Relaxed structures from a DFT study of gaseous VO(OH)2; name: dihydroxooxovanadium

They can include metastable forms and fragments. An ion may have rearranged or come apart. Learned potentials proposed many of the starting structures.

The neutral form of VO(OH)2 (2 H, 3 O and 1 V atoms, doublet), relaxed in ωB97X-D3(BJ):
6
pbc="F F F"
V -0.195 -0.015 -0.066
O -1.67 -0.139 -0.573
O 0.191 -0.452 1.621
H -0.392 -0.772 2.313
O 1.071 0.558 -1.187
H 0.994 0.82 -2.107

The cation of VO(OH)2 (2 H, 3 O and 1 V atoms, charge +1, singlet), relaxed in ωB97X-D3(BJ):
6
pbc="F F F"
V -0.016 -0.525 -0.183
O -1.423 -0.393 -0.748
O 0.011 -0.366 1.513
H -0.691 -0.256 2.174
O 1.1 0.475 -0.995
H 1.018 1.065 -1.762

The anion of VO(OH)2 (2 H, 3 O and 1 V atoms, charge -1, triplet), relaxed in ωB97X-D3(BJ):
6
pbc="F F F"
V -0.327 -0.101 -0.03
O -1.95 0.021 -0.095
O 0.608 -0.702 1.532
H 0.419 -0.289 2.375
O 0.824 0.381 -1.484
H 0.425 0.689 -2.298
